Relaxed structures from a DFT study of O on N's site at the extrinsic stacking fault on (0001) in GaN (P63mc)

They can include metastable forms and reference structures, such as a clean host or a free molecule. Learned potentials proposed many of the starting structures, and made any amorphous part.

A guest at one site (Ga132N131O, charge +1), relaxed in r2SCAN:
264
Lattice="9.551 -5.5143 0 0 11.0286 0 0 0 28.5262" pbc="T T T"
N 4.776 -2.757 1.95
N 7.96 -2.758 1.95
N 7.959 2.756 1.95
N 0.001 5.514 1.95
N 6.367 5.514 1.95
N 1.592 8.271 1.95
N 0 0 1.95
N 3.184 0 1.952
N 6.368 0 1.951
N 1.593 2.756 1.952
N 4.775 2.756 1.952
N 3.184 5.514 1.951
Ga 6.368 -3.677 2.581
Ga 1.592 -0.92 2.581
Ga 4.776 -0.92 2.581
Ga 7.96 -0.92 2.581
Ga 0 1.837 2.581
Ga 3.184 1.838 2.583
Ga 6.368 1.838 2.581
Ga 1.592 4.596 2.581
Ga 4.776 4.596 2.581
Ga 7.959 4.595 2.58
Ga 0 7.352 2.581
Ga 3.184 7.352 2.58
N 6.368 -3.676 4.54
N 1.592 -0.92 4.543
N 4.776 -0.92 4.543
N 7.96 -0.919 4.54
N 0 1.838 4.543
N 6.368 1.838 4.543
N 1.592 4.595 4.543
N 4.776 4.595 4.543
N 7.959 4.595 4.54
N 0 7.352 4.54
N 3.184 7.352 4.54
N 3.184 1.838 4.551
Ga 7.958 -2.757 5.17
Ga 3.184 -0.006 5.165
Ga 6.369 -0.001 5.17
Ga 9.55 0.001 5.17
Ga 1.587 2.76 5.165
Ga 4.781 2.76 5.165
Ga 7.961 2.758 5.171
Ga 3.184 5.516 5.17
Ga 6.369 5.515 5.17
Ga 9.55 5.513 5.17
Ga 1.592 8.269 5.17
Ga 4.776 8.269 5.17
N 4.776 -2.756 7.13
N 7.961 -2.758 7.13
N 3.184 0 7.145
N 6.37 -0.001 7.13
N 1.592 2.757 7.145
N 4.776 2.757 7.145
N 7.958 2.757 7.13
N 0.001 5.513 7.13
N 3.184 5.516 7.13
N 6.367 5.513 7.13
N 9.55 5.513 7.13
N 1.592 8.272 7.13
Ga 3.184 1.838 7.677
Ga 6.368 -3.676 7.762
Ga 9.543 -3.682 7.761
Ga 4.785 -0.923 7.761
Ga 7.962 -0.921 7.765
Ga 6.376 1.832 7.761
Ga 1.593 4.605 7.761
Ga 4.775 4.605 7.761
Ga 7.957 4.594 7.765
Ga 0 7.352 7.762
Ga 3.184 7.355 7.765
Ga 1.583 10.105 7.761
N 6.368 -3.676 9.718
N 1.592 -0.908 9.718
N 4.777 -0.908 9.718
N 7.962 -0.921 9.72
N 0.01 1.832 9.718
O 3.184 1.838 9.719
N 6.358 1.832 9.718
N 1.602 4.59 9.718
N 4.765 4.59 9.718
N 7.957 4.594 9.72
N 0 7.352 9.718
N 3.184 7.355 9.72
Ga 7.954 -2.757 10.365
Ga 3.184 -0.077 10.387
Ga 6.376 -0.005 10.371
Ga 9.548 0.005 10.365
Ga 1.525 2.796 10.386
Ga 4.842 2.795 10.386
Ga 7.965 2.758 10.365
Ga 3.184 5.524 10.37
Ga 6.371 5.519 10.365
Ga 9.543 5.509 10.371
Ga 1.59 8.266 10.365
Ga 4.778 8.266 10.365
N 4.776 -2.754 12.312
N 7.963 -2.76 12.312
N 3.184 0.011 12.305
N 6.37 -0.001 12.314
N 1.602 2.752 12.305
N 4.766 2.751 12.305
N 7.957 2.755 12.312
N 0.004 5.513 12.312
N 3.184 5.517 12.314
N 6.364 5.513 12.312
N 9.549 5.513 12.314
N 1.592 8.275 12.312
Ga 6.37 -1.84 12.967
Ga 9.547 -1.836 12.968
Ga 1.585 0.915 12.968
Ga 4.783 0.915 12.968
Ga 7.962 0.918 12.967
Ga 3.184 3.685 12.968
Ga 6.372 3.679 12.968
Ga 9.549 3.674 12.967
Ga 1.592 6.436 12.967
Ga 4.776 6.436 12.966
Ga 7.957 6.432 12.967
Ga 3.184 9.185 12.968
N 3.184 -1.835 14.908
N 6.369 -1.839 14.91
N 1.593 0.919 14.907
N 4.775 0.919 14.907
N 7.961 0.918 14.91
N 0.003 3.674 14.908
N 3.184 3.675 14.907
N 6.365 3.674 14.908
N 1.593 6.435 14.91
N 4.776 6.434 14.91
N 7.959 6.432 14.91
N -0.001 9.19 14.91
Ga 6.368 -3.676 15.563
Ga 4.778 -0.919 15.562
Ga 7.961 -0.92 15.562
Ga -0.001 1.837 15.562
Ga 3.184 1.838 15.561
Ga 6.369 1.837 15.562
Ga 1.593 4.597 15.562
Ga 4.775 4.597 15.562
Ga 7.959 4.595 15.562
Ga 0 7.352 15.563
Ga 3.184 7.353 15.562
Ga 1.59 10.109 15.562
N 6.368 -3.676 17.507
N 1.592 -0.919 17.506
N 4.776 -0.919 17.506
N 7.961 -0.92 17.506
N 0.001 1.838 17.506
N 3.184 1.838 17.505
N 6.367 1.838 17.506
N 1.593 4.595 17.506
N 4.775 4.595 17.506
N 7.959 4.595 17.506
N 0 7.352 17.507
N 3.184 7.353 17.506
Ga 4.776 -2.757 18.158
Ga 7.96 -2.758 18.157
Ga 0 -0.001 18.157
Ga 3.184 0 18.157
Ga 6.368 -0.001 18.157
Ga 1.592 2.757 18.157
Ga 4.776 2.757 18.157
Ga 7.959 2.757 18.158
Ga 0.001 5.514 18.158
Ga 3.184 5.515 18.157
Ga 6.367 5.514 18.158
Ga 1.592 8.272 18.158
N 4.776 -2.757 20.103
N 7.96 -2.758 20.103
N 0 0 20.103
N 3.184 0 20.103
N 6.368 0 20.103
N 1.592 2.757 20.103
N 4.776 2.757 20.103
N 7.959 2.757 20.103
N 0 5.514 20.103
N 3.184 5.514 20.103
N 6.368 5.514 20.103
N 1.592 8.271 20.103
Ga 6.368 -3.676 20.748
Ga 1.592 -0.919 20.748
Ga 4.776 -0.919 20.748
Ga 7.96 -0.919 20.748
Ga 0 1.838 20.748
Ga 3.184 1.838 20.748
Ga 6.368 1.838 20.748
Ga 1.592 4.595 20.748
Ga 4.776 4.595 20.748
Ga 7.959 4.595 20.748
Ga 0 7.352 20.748
Ga 3.184 7.352 20.748
N 6.368 -3.677 22.697
N 1.592 -0.919 22.697
N 4.776 -0.919 22.697
N 7.959 -0.919 22.697
N 0 1.838 22.697
N 3.184 1.838 22.697
N 6.368 1.838 22.697
N 1.592 4.595 22.697
N 4.776 4.595 22.697
N 7.959 4.595 22.697
N 0 7.352 22.697
N 3.184 7.352 22.697
Ga 4.776 -2.757 23.339
Ga 7.959 -2.758 23.339
Ga 0 0 23.339
Ga 3.184 0 23.339
Ga 6.368 0 23.339
Ga 1.592 2.757 23.339
Ga 4.776 2.757 23.339
Ga 7.959 2.757 23.339
Ga 0 5.514 23.339
Ga 3.184 5.514 23.339
Ga 6.367 5.514 23.339
Ga 1.592 8.271 23.339
N 4.776 -2.757 25.291
N 7.959 -2.758 25.291
N 0 0 25.291
N 3.184 0 25.291
N 6.367 0 25.291
N 1.592 2.757 25.291
N 4.776 2.757 25.291
N 7.959 2.757 25.291
N 0 5.514 25.291
N 3.184 5.514 25.291
N 6.367 5.514 25.291
N 1.592 8.271 25.291
Ga 6.368 -3.677 25.929
Ga 1.592 -0.919 25.929
Ga 4.776 -0.919 25.929
Ga 7.959 -0.919 25.929
Ga 0 1.838 25.929
Ga 3.184 1.838 25.93
Ga 6.367 1.838 25.929
Ga 1.592 4.595 25.929
Ga 4.776 4.595 25.929
Ga 7.959 4.595 25.929
Ga 0 7.352 25.929
Ga 3.184 7.352 25.929
N 6.368 -3.677 27.884
N 1.592 -0.919 27.884
N 4.775 -0.919 27.884
N 7.959 -0.919 27.884
N 0.001 1.838 27.884
N 3.184 1.838 27.885
N 6.367 1.838 27.885
N 1.592 4.594 27.884
N 4.776 4.594 27.884
N 7.96 4.595 27.884
N 0 7.352 27.884
N 3.184 7.352 27.884
Ga 4.776 -2.758 28.518
Ga 7.959 -2.758 28.518
Ga 0 0 28.518
Ga 3.184 0 28.519
Ga 6.367 0 28.519
Ga 1.592 2.757 28.519
Ga 4.776 2.757 28.519
Ga 7.959 2.757 28.518
Ga 0 5.514 28.518
Ga 3.184 5.514 28.519
Ga 6.368 5.514 28.518
Ga 1.592 8.271 28.518

A guest at one site (Ga132N131O, charge +1), relaxed in r2SCAN:
264
Lattice="9.551 -5.5143 0 0 11.0286 0 0 0 28.5262" pbc="T T T"
N 4.774 -2.756 1.941
N 7.959 -2.769 1.938
O 0.001 0 1.94
N 3.175 0.006 1.938
N 6.368 0 1.938
N 1.593 2.746 1.938
N 4.778 2.758 1.941
N 7.97 2.762 1.938
N 0.001 5.511 1.941
N 3.184 5.514 1.938
N 6.377 5.52 1.938
N 1.582 8.276 1.938
Ga 6.36 -3.672 2.593
Ga 1.659 -0.958 2.61
Ga 4.782 -0.92 2.587
Ga 7.957 -0.914 2.587
Ga 3.192 1.842 2.593
Ga 6.364 1.833 2.587
Ga 0.001 1.915 2.61
Ga 1.595 4.601 2.587
Ga 4.77 4.594 2.587
Ga 7.893 4.556 2.61
Ga 0 7.343 2.593
Ga 3.188 7.347 2.587
N 6.366 -3.676 4.535
N 1.586 -0.915 4.526
N 4.774 -0.918 4.532
N 7.96 -0.922 4.532
N 0.001 1.83 4.526
N 3.186 1.839 4.535
N 6.371 1.839 4.532
N 1.592 4.592 4.532
N 4.779 4.597 4.532
N 7.967 4.599 4.526
N 0.001 7.35 4.535
N 3.182 7.354 4.532
Ga 4.773 -2.756 5.186
Ga 7.953 -2.756 5.189
Ga 0.001 0 5.192
Ga 3.189 0.005 5.189
Ga 6.368 0 5.185
Ga 1.599 2.759 5.189
Ga 4.779 2.759 5.186
Ga 7.962 2.75 5.189
Ga 0.001 5.51 5.186
Ga 3.184 5.514 5.185
Ga 6.363 5.519 5.189
Ga 1.59 8.264 5.189
N 4.776 -2.757 7.128
N 7.961 -2.758 7.128
N 0.001 0 7.127
N 3.183 -0.001 7.128
N 6.368 0 7.128
N 1.591 2.756 7.128
N 4.776 2.757 7.128
N 7.96 2.759 7.128
N 0.001 5.514 7.128
N 3.184 5.514 7.128
N 6.37 5.513 7.128
N 1.592 8.273 7.128
Ga 6.368 -3.676 7.78
Ga 1.593 -0.92 7.783
Ga 4.777 -0.92 7.78
Ga 7.96 -0.919 7.78
Ga 0.001 1.838 7.783
Ga 3.185 1.838 7.78
Ga 6.367 1.838 7.78
Ga 1.592 4.596 7.78
Ga 4.776 4.595 7.78
Ga 7.959 4.595 7.783
Ga 0.001 7.352 7.78
Ga 3.185 7.352 7.78
N 6.368 -3.676 9.723
N 1.592 -0.919 9.725
N 4.776 -0.919 9.723
N 7.96 -0.92 9.723
N 0.001 1.837 9.725
N 3.184 1.838 9.723
N 6.368 1.838 9.723
N 1.593 4.595 9.723
N 4.777 4.595 9.723
N 7.96 4.595 9.725
N 0.001 7.352 9.723
N 3.184 7.352 9.723
Ga 4.776 -2.757 10.37
Ga 7.96 -2.757 10.371
Ga 0.001 0 10.372
Ga 3.185 0 10.371
Ga 6.368 0 10.37
Ga 1.593 2.757 10.371
Ga 4.776 2.757 10.37
Ga 7.96 2.757 10.371
Ga 0.001 5.514 10.37
Ga 3.184 5.514 10.37
Ga 6.368 5.514 10.371
Ga 1.592 8.271 10.371
N 4.776 -2.757 12.318
N 7.96 -2.757 12.319
N 0.001 0 12.319
N 3.184 0 12.319
N 6.368 0 12.318
N 1.593 2.757 12.319
N 4.776 2.757 12.318
N 7.96 2.757 12.319
N 0.001 5.514 12.318
N 3.184 5.514 12.318
N 6.368 5.514 12.319
N 1.592 8.271 12.319
Ga 7.96 -4.595 12.965
Ga 3.184 -1.838 12.965
Ga 6.368 -1.838 12.964
Ga 1.593 0.919 12.965
Ga 4.776 0.919 12.964
Ga 7.96 0.919 12.964
Ga 0.001 3.676 12.965
Ga 3.184 3.676 12.964
Ga 6.368 3.676 12.965
Ga 1.592 6.433 12.964
Ga 4.776 6.433 12.964
Ga 0.001 9.19 12.965
N 7.96 -4.595 14.916
N 3.184 -1.838 14.915
N 6.368 -1.838 14.915
N 1.593 0.919 14.916
N 4.776 0.919 14.915
N 7.96 0.919 14.915
N 0.001 3.676 14.915
N 3.184 3.676 14.915
N 6.368 3.676 14.915
N 1.592 6.433 14.915
N 4.776 6.433 14.915
N 0.001 9.19 14.916
Ga 6.368 -3.676 15.558
Ga 1.592 -0.919 15.558
Ga 4.776 -0.919 15.558
Ga 7.96 -0.919 15.558
Ga 0.001 1.838 15.558
Ga 3.184 1.838 15.558
Ga 6.368 1.838 15.558
Ga 1.593 4.595 15.558
Ga 4.776 4.595 15.558
Ga 7.96 4.595 15.558
Ga 0.001 7.352 15.558
Ga 3.184 7.352 15.558
N 6.368 -3.677 17.511
N 1.592 -0.919 17.511
N 4.776 -0.919 17.511
N 7.96 -0.919 17.511
N 0.001 1.838 17.511
N 3.184 1.838 17.511
N 6.368 1.838 17.511
N 1.592 4.595 17.511
N 4.776 4.595 17.511
N 7.96 4.595 17.511
N 0.001 7.352 17.511
N 3.184 7.352 17.511
Ga 4.776 -2.757 18.151
Ga 7.96 -2.758 18.152
Ga 0.001 0 18.152
Ga 3.184 0 18.152
Ga 6.368 0 18.151
Ga 1.592 2.757 18.152
Ga 4.776 2.757 18.151
Ga 7.96 2.757 18.152
Ga 0.001 5.514 18.151
Ga 3.184 5.514 18.151
Ga 6.368 5.514 18.152
Ga 1.592 8.271 18.152
N 4.776 -2.758 20.106
N 7.96 -2.758 20.107
N 0.001 0 20.107
N 3.184 0 20.107
N 6.368 0 20.106
N 1.592 2.757 20.107
N 4.776 2.757 20.106
N 7.96 2.757 20.107
N 0.001 5.514 20.106
N 3.184 5.514 20.106
N 6.368 5.514 20.107
N 1.592 8.271 20.107
Ga 6.368 -3.677 20.74
Ga 1.592 -0.919 20.741
Ga 4.776 -0.919 20.74
Ga 7.96 -0.919 20.74
Ga 0.001 1.838 20.741
Ga 3.184 1.838 20.74
Ga 6.368 1.838 20.74
Ga 1.593 4.595 20.74
Ga 4.776 4.595 20.74
Ga 7.96 4.595 20.741
Ga 0.001 7.352 20.74
Ga 3.184 7.352 20.74
N 6.368 -3.677 22.698
N 1.592 -0.919 22.7
N 4.776 -0.919 22.697
N 7.96 -0.92 22.697
N 0.001 1.837 22.7
N 3.184 1.838 22.698
N 6.368 1.838 22.697
N 1.593 4.595 22.697
N 4.776 4.595 22.697
N 7.96 4.595 22.7
N 0.001 7.352 22.698
N 3.184 7.352 22.697
Ga 4.776 -2.757 23.328
Ga 7.959 -2.757 23.329
Ga 0.001 0 23.33
Ga 3.185 0 23.329
Ga 6.368 0 23.328
Ga 1.593 2.757 23.329
Ga 4.777 2.757 23.328
Ga 7.96 2.756 23.329
Ga 0.001 5.513 23.328
Ga 3.184 5.514 23.328
Ga 6.367 5.514 23.329
Ga 1.593 8.27 23.329
N 4.776 -2.757 25.287
N 7.96 -2.757 25.29
N 0.001 0 25.298
N 3.184 -0.001 25.29
N 6.368 0 25.287
N 1.592 2.757 25.29
N 4.776 2.757 25.287
N 7.959 2.757 25.29
N 0.001 5.514 25.287
N 3.184 5.514 25.287
N 6.368 5.514 25.29
N 1.593 8.271 25.29
Ga 6.366 -3.675 25.917
Ga 1.597 -0.922 25.912
Ga 4.778 -0.92 25.918
Ga 7.96 -0.917 25.918
Ga 0.001 1.844 25.912
Ga 3.186 1.839 25.917
Ga 6.366 1.837 25.918
Ga 1.593 4.597 25.918
Ga 4.774 4.594 25.918
Ga 7.955 4.592 25.912
Ga 0.001 7.35 25.917
Ga 3.186 7.351 25.918
N 6.366 -3.675 27.877
N 1.592 -0.919 27.892
N 4.775 -0.919 27.877
N 7.96 -0.92 27.877
N 0.001 1.838 27.892
N 3.186 1.839 27.877
N 6.369 1.839 27.877
N 1.592 4.594 27.877
N 4.777 4.595 27.877
N 7.96 4.595 27.892
N 0.001 7.35 27.877
N 3.183 7.353 27.877
Ga 0.001 0 28.424
Ga 4.774 -2.756 28.512
Ga 7.951 -2.753 28.508
Ga 3.192 0.005 28.508
Ga 6.368 0 28.509
Ga 7.961 2.747 28.508
Ga 1.601 2.761 28.508
Ga 4.779 2.758 28.512
Ga 0.001 5.511 28.512
Ga 3.184 5.514 28.509
Ga 6.36 5.52 28.508
Ga 1.592 8.261 28.508

A guest at one site (Ga132N131O, charge +1), relaxed in r2SCAN:
264
Lattice="9.551 -5.5143 0 0 11.0286 0 0 0 28.5262" pbc="T T T"
Ga 3.183 -0.077 0.017
Ga 6.375 -0.005 0.001
Ga 1.525 2.796 0.017
Ga 4.842 2.796 0.017
Ga 3.183 5.523 0.001
Ga 9.543 5.51 0.001
N 4.775 -2.754 1.94
N 7.962 -2.759 1.94
N 3.184 0.008 1.934
N 6.369 -0.001 1.943
N 1.599 2.753 1.934
N 4.769 2.753 1.934
N 7.956 2.756 1.94
N 0.002 5.513 1.94
N 3.184 5.516 1.943
N 6.365 5.513 1.94
N 9.549 5.513 1.943
N 1.592 8.274 1.94
Ga 6.367 -3.676 2.592
Ga 9.546 -3.681 2.597
Ga 4.782 -0.921 2.597
Ga 7.962 -0.921 2.594
Ga 3.184 1.838 2.6
Ga 6.372 1.833 2.597
Ga 1.594 4.602 2.597
Ga 4.773 4.602 2.597
Ga 7.956 4.593 2.594
Ga 0 7.352 2.592
Ga 3.184 7.356 2.594
Ga 1.585 10.108 2.597
N 6.367 -3.676 4.535
N 1.593 -0.918 4.535
N 4.774 -0.918 4.535
N 7.959 -0.919 4.536
N 0.002 1.839 4.536
N 3.184 1.838 4.534
N 6.366 1.839 4.535
N 1.592 4.594 4.536
N 4.775 4.594 4.536
N 7.959 4.595 4.536
N 0 7.353 4.535
N 3.184 7.353 4.536
Ga 4.775 -2.758 5.187
Ga 7.958 -2.757 5.187
Ga -0.001 0 5.188
Ga 3.184 -0.001 5.19
Ga 6.368 0 5.188
Ga 1.591 2.758 5.19
Ga 4.776 2.758 5.19
Ga 7.96 2.758 5.187
Ga -0.001 5.515 5.187
Ga 3.183 5.515 5.188
Ga 6.368 5.515 5.187
Ga 1.592 8.271 5.187
N 4.775 -2.757 7.131
N 7.959 -2.757 7.131
N 0 0 7.131
N 3.184 0.001 7.132
N 6.367 0 7.131
N 1.592 2.757 7.132
N 4.775 2.757 7.132
N 7.959 2.757 7.131
N 0 5.514 7.131
N 3.184 5.514 7.131
N 6.367 5.514 7.131
N 1.592 8.272 7.131
Ga 6.367 -3.676 7.779
Ga 1.591 -0.919 7.78
Ga 4.776 -0.919 7.78
Ga 7.959 -0.919 7.779
Ga 0 1.838 7.78
Ga 3.184 1.838 7.781
Ga 6.367 1.838 7.78
Ga 1.592 4.596 7.78
Ga 4.775 4.596 7.78
Ga 7.959 4.595 7.779
Ga 0 7.353 7.779
Ga 3.184 7.353 7.779
N 6.367 -3.676 9.726
N 1.592 -0.919 9.726
N 4.775 -0.919 9.726
N 7.959 -0.919 9.725
N 0 1.838 9.726
N 3.184 1.838 9.727
N 6.367 1.838 9.726
N 1.592 4.595 9.726
N 4.775 4.595 9.726
N 7.959 4.595 9.726
N 0 7.353 9.726
N 3.184 7.353 9.726
Ga 4.775 -2.757 10.369
Ga 7.959 -2.757 10.369
Ga 0 0 10.369
Ga 3.184 0 10.37
Ga 6.367 0 10.369
Ga 1.592 2.757 10.37
Ga 4.776 2.757 10.37
Ga 7.959 2.757 10.369
Ga 0 5.515 10.369
Ga 3.184 5.515 10.369
Ga 6.367 5.515 10.369
Ga 1.592 8.271 10.369
N 4.775 -2.757 12.32
N 7.959 -2.757 12.32
N 0 0 12.32
N 3.184 0 12.32
N 6.367 0 12.32
N 1.592 2.757 12.32
N 4.776 2.757 12.32
N 7.959 2.757 12.32
N 0 5.514 12.32
N 3.184 5.514 12.32
N 6.367 5.514 12.32
N 1.592 8.271 12.32
Ga 7.959 -4.595 12.962
Ga 3.184 -1.838 12.962
Ga 6.367 -1.838 12.962
Ga 1.592 0.919 12.963
Ga 4.775 0.919 12.963
Ga 7.959 0.919 12.962
Ga 0 3.676 12.963
Ga 3.184 3.676 12.963
Ga 6.367 3.676 12.962
Ga 1.592 6.433 12.962
Ga 4.775 6.433 12.962
Ga 0 9.191 12.962
N 7.959 -4.595 14.916
N 3.184 -1.838 14.916
N 6.367 -1.838 14.916
N 1.592 0.919 14.916
N 4.775 0.919 14.916
N 7.959 0.919 14.916
N 0 3.676 14.916
N 3.184 3.676 14.916
N 6.367 3.676 14.916
N 1.592 6.433 14.916
N 4.776 6.433 14.916
N 0 9.191 14.916
Ga 6.367 -3.676 15.555
Ga 1.592 -0.919 15.555
Ga 4.775 -0.919 15.555
Ga 7.959 -0.919 15.555
Ga 0 1.838 15.555
Ga 3.184 1.838 15.555
Ga 6.367 1.838 15.555
Ga 1.592 4.595 15.555
Ga 4.776 4.595 15.555
Ga 7.959 4.595 15.555
Ga 0 7.352 15.555
Ga 3.184 7.352 15.555
N 6.367 -3.676 17.511
N 1.592 -0.919 17.512
N 4.775 -0.919 17.512
N 7.959 -0.919 17.511
N 0 1.838 17.512
N 3.184 1.838 17.512
N 6.367 1.838 17.512
N 1.592 4.595 17.512
N 4.775 4.595 17.512
N 7.959 4.595 17.511
N 0 7.352 17.511
N 3.184 7.352 17.511
Ga 4.775 -2.757 18.148
Ga 7.959 -2.757 18.148
Ga 0 0 18.148
Ga 3.184 0 18.149
Ga 6.367 0 18.148
Ga 1.592 2.757 18.149
Ga 4.775 2.757 18.149
Ga 7.959 2.757 18.148
Ga 0 5.514 18.148
Ga 3.184 5.514 18.148
Ga 6.367 5.514 18.148
Ga 1.592 8.271 18.148
N 4.776 -2.757 20.105
N 7.959 -2.757 20.105
N 0 0 20.106
N 3.184 0.001 20.108
N 6.367 0 20.106
N 1.592 2.757 20.108
N 4.775 2.757 20.108
N 7.959 2.757 20.105
N 0 5.514 20.105
N 3.184 5.514 20.106
N 6.367 5.514 20.105
N 1.592 8.272 20.105
Ga 6.367 -3.676 20.736
Ga 1.591 -0.92 20.736
Ga 4.776 -0.92 20.736
Ga 7.96 -0.919 20.736
Ga -0.001 1.838 20.736
Ga 3.184 1.838 20.738
Ga 6.368 1.838 20.736
Ga 1.592 4.596 20.736
Ga 4.776 4.596 20.736
Ga 7.959 4.595 20.736
Ga 0 7.352 20.736
Ga 3.184 7.353 20.736
N 6.367 -3.676 22.695
N 1.592 -0.919 22.698
N 4.775 -0.919 22.698
N 7.959 -0.919 22.695
N 0 1.838 22.698
N 3.184 1.838 22.706
N 6.368 1.838 22.698
N 1.591 4.595 22.698
N 4.776 4.595 22.698
N 7.959 4.595 22.695
N 0 7.352 22.695
N 3.184 7.352 22.695
Ga 7.957 -2.756 23.325
Ga 3.184 -0.006 23.32
Ga 6.369 -0.001 23.325
Ga 9.549 0.001 23.325
Ga 1.587 2.76 23.32
Ga 4.78 2.76 23.32
Ga 7.961 2.758 23.325
Ga 3.184 5.516 23.325
Ga 6.369 5.515 23.325
Ga 9.549 5.513 23.325
Ga 1.592 8.269 23.325
Ga 4.776 8.269 23.325
N 4.775 -2.756 25.285
N 7.96 -2.758 25.285
N 3.183 0 25.299
N 6.369 -0.001 25.284
N 1.592 2.757 25.299
N 4.775 2.757 25.299
N 7.958 2.757 25.285
N 0.001 5.514 25.285
N 3.184 5.516 25.284
N 6.366 5.514 25.285
N 9.549 5.513 25.284
N 1.592 8.272 25.285
Ga 3.184 1.838 25.831
Ga 6.367 -3.676 25.916
Ga 9.543 -3.682 25.915
Ga 4.784 -0.923 25.915
Ga 7.962 -0.921 25.919
Ga 6.375 1.832 25.915
Ga 1.593 4.605 25.915
Ga 4.775 4.605 25.915
Ga 7.957 4.594 25.919
Ga 0 7.352 25.916
Ga 3.184 7.355 25.919
Ga 1.583 10.105 25.915
N 6.367 -3.676 27.872
N 1.591 -0.908 27.872
N 4.776 -0.908 27.872
N 7.961 -0.92 27.874
N 0.009 1.832 27.872
O 3.183 1.838 27.874
N 6.358 1.832 27.872
N 1.602 4.59 27.872
N 4.765 4.59 27.872
N 7.957 4.594 27.874
N 0 7.352 27.872
N 3.184 7.355 27.874
Ga 7.953 -2.756 28.521
Ga 9.547 0.005 28.521
Ga 7.965 2.758 28.521
Ga 6.371 5.519 28.521
Ga 1.589 8.266 28.521
Ga 4.778 8.266 28.521
